Relaxed structures: NiAl(110) on LaAlO3(10−14) (rhombohedral perovskite structure)

The metal film is strained to fit the substrate, and the learned potential PET-MAD placed it. DFT then relaxed the substrate's upper half and the film's two nearest planes, with the rest of the film rigid.

The substrate's slab alone (24 Al, 24 La and 72 O atoms), relaxed in r2SCAN+rVV10:
120
Lattice="-9.2664 0 0 0.0111 -13.1086 0 0 0 29.4394" pbc="T T F"
O -5.181 -12.281 5.5
O -0.94 -11.727 5.5
O -8.274 -7.912 5.5
O -4.033 -7.357 5.5
O -2.1 -3.542 5.5
O -7.125 -2.988 5.5
La -3.074 -12.022 6.442
La 0.005 -9.826 6.442
La -6.166 -7.653 6.442
La -3.088 -5.456 6.442
La -9.259 -3.283 6.442
La -6.18 -1.087 6.442
O -7.683 -12.048 6.476
O -4.646 -9.794 6.476
O -1.509 -7.679 6.476
O -7.738 -5.425 6.476
O -4.602 -3.309 6.476
O -1.564 -1.055 6.476
Al -0.106 -12.923 6.59
Al -6.032 -11.097 6.59
Al -3.198 -8.553 6.59
Al -9.124 -6.727 6.59
Al -6.291 -4.184 6.59
Al -2.95 -2.357 6.59
O -2.282 -9.931 7.612
O -7.026 -9.774 7.612
O -5.375 -5.561 7.612
O -0.852 -5.405 7.612
O -8.467 -1.192 7.612
O -3.945 -1.035 7.612
O -0.627 -12.089 8.087
O -5.419 -11.865 8.087
O -3.719 -7.72 8.087
O -8.512 -7.495 8.087
O -6.812 -3.35 8.087
O -2.338 -3.126 8.087
Al -4.604 -13.104 9.183
O -3.004 -12.094 9.175
La -7.697 -12.007 9.212
Al -1.524 -10.909 9.183
La -4.611 -9.821 9.212
O -0.041 -9.735 9.175
Al -7.697 -8.734 9.183
O -6.096 -7.725 9.175
La -1.523 -7.638 9.212
Al -4.617 -6.54 9.183
La -7.704 -5.452 9.212
O -3.133 -5.365 9.175
Al -1.523 -4.365 9.183
O -9.189 -3.355 9.175
La -4.616 -3.268 9.212
Al -7.709 -2.17 9.183
La -1.53 -1.082 9.212
O -6.226 -0.996 9.175
O -6.965 -9.94 10.459
O -2.418 -9.818 10.459
O -0.791 -5.57 10.459
O -5.511 -5.448 10.459
O -3.884 -1.201 10.459
O -8.604 -1.079 10.459
O -5.246 -12.002 10.608
O -0.699 -11.88 10.608
O -8.339 -7.633 10.608
O -3.792 -7.511 10.608
O -2.165 -3.263 10.608
O -6.884 -3.141 10.608
Al -9.235 -13.087 11.883
O -7.625 -12.086 11.891
La -3.054 -12.001 11.854
Al -6.141 -10.912 11.883
La -9.235 -9.814 11.854
O -4.662 -9.727 11.891
Al -3.061 -8.717 11.883
O -1.451 -7.716 11.891
La -6.147 -7.631 11.854
Al -9.233 -6.542 11.883
O -7.754 -5.357 11.891
La -3.061 -5.445 11.854
Al -6.153 -4.348 11.883
La -9.239 -3.262 11.854
O -4.544 -3.347 11.891
Al -3.059 -2.173 11.883
La -6.154 -1.075 11.854
O -1.58 -0.988 11.891
O -2.246 -9.957 12.978
O -7.038 -9.731 12.978
O -5.339 -5.587 12.978
O -0.865 -5.362 12.978
O -8.431 -1.217 12.978
O -3.957 -0.992 12.978
O -0.639 -12.048 13.454
O -5.384 -11.89 13.454
O -3.732 -7.678 13.454
O -8.476 -7.521 13.454
O -6.824 -3.308 13.454
O -2.303 -3.151 13.454
Al -1.635 -10.726 14.474
Al -7.56 -8.899 14.474
Al -4.727 -6.356 14.474
Al -1.387 -4.53 14.474
Al -7.82 -1.987 14.474
Al -4.479 -0.16 14.474
La -7.671 -11.997 14.623
O -3.021 -12.027 14.588
O -9.249 -9.774 14.587
La -4.593 -9.8 14.624
O -6.113 -7.658 14.588
La -1.497 -7.628 14.623
La -7.685 -5.431 14.624
O -3.075 -5.404 14.587
O -9.206 -3.288 14.588
La -4.59 -3.258 14.623
La -1.511 -1.061 14.624
O -6.168 -1.034 14.587
O -6.726 -10.095 15.565
O -2.485 -9.542 15.565
O -0.552 -5.725 15.565
O -5.577 -5.172 15.565
O -3.645 -1.356 15.565
O -8.67 -0.802 15.565

The strained film alone (44 Al and 44 Ni atoms), relaxed in r2SCAN+rVV10:
88
Lattice="-9.2664 0 0 0.0111 -13.1086 0 0 0 29.4394" pbc="T T F"
Al -8.839 -13.068 17.699
Al -2.101 -11.876 17.699
Al -4.629 -10.684 17.699
Al -7.157 -9.493 17.699
Al -0.419 -8.301 17.699
Al -2.947 -7.109 17.699
Al -5.475 -5.918 17.699
Al -8.004 -4.726 17.699
Al -1.266 -3.534 17.699
Al -3.794 -2.343 17.699
Al -6.322 -1.151 17.699
Ni -4.206 -13.068 17.925
Ni -6.734 -11.876 17.925
Ni 0.004 -10.684 17.925
Ni -2.524 -9.493 17.925
Ni -5.052 -8.301 17.925
Ni -7.58 -7.109 17.925
Ni -0.842 -5.918 17.925
Ni -3.371 -4.726 17.925
Ni -5.899 -3.534 17.925
Ni -8.427 -2.343 17.925
Ni -1.689 -1.151 17.925
Al -5.47 -12.474 19.855
Ni -0.837 -12.474 19.878
Al -7.999 -11.282 19.855
Ni -3.365 -11.282 19.878
Ni -5.894 -10.09 19.878
Al -1.26 -10.09 19.855
Ni -8.422 -8.899 19.878
Al -3.789 -8.899 19.855
Al -6.317 -7.707 19.855
Ni -1.684 -7.707 19.878
Al -8.845 -6.515 19.855
Ni -4.212 -6.515 19.878
Ni -6.74 -5.324 19.878
Al -2.107 -5.323 19.855
Al -4.635 -4.132 19.855
Ni -0.002 -4.132 19.878
Al -7.163 -2.94 19.855
Ni -2.53 -2.94 19.878
Ni -5.058 -1.748 19.878
Al -0.425 -1.748 19.855
Ni -7.587 -0.557 19.878
Al -2.953 -0.557 19.855
Al -8.84 -13.07 21.905
Ni -4.206 -13.07 21.905
Ni -6.735 -11.878 21.905
Al -2.101 -11.878 21.905
Al -4.63 -10.687 21.905
Ni 0.004 -10.687 21.905
Al -7.158 -9.495 21.905
Ni -2.525 -9.495 21.905
Ni -5.053 -8.303 21.905
Al -0.42 -8.303 21.905
Ni -7.581 -7.112 21.905
Al -2.948 -7.112 21.905
Al -5.476 -5.92 21.905
Ni -0.843 -5.92 21.905
Al -8.004 -4.728 21.905
Ni -3.371 -4.728 21.905
Ni -5.899 -3.537 21.905
Al -1.266 -3.537 21.905
Ni -8.428 -2.345 21.905
Al -3.794 -2.345 21.905
Al -6.323 -1.153 21.905
Ni -1.689 -1.153 21.905
Al -5.471 -12.474 23.925
Ni -0.837 -12.474 23.925
Al -7.999 -11.282 23.925
Ni -3.366 -11.283 23.925
Ni -5.894 -10.091 23.925
Al -1.261 -10.091 23.925
Ni -8.422 -8.899 23.925
Al -3.789 -8.899 23.925
Al -6.317 -7.707 23.925
Ni -1.684 -7.707 23.925
Al -8.845 -6.516 23.925
Ni -4.212 -6.516 23.925
Ni -6.74 -5.324 23.925
Al -2.107 -5.324 23.925
Al -4.635 -4.132 23.925
Ni -0.002 -4.132 23.925
Al -7.164 -2.941 23.925
Ni -2.53 -2.941 23.925
Ni -5.058 -1.749 23.925
Al -0.425 -1.749 23.925
Ni -7.587 -0.557 23.925
Al -2.953 -0.557 23.925
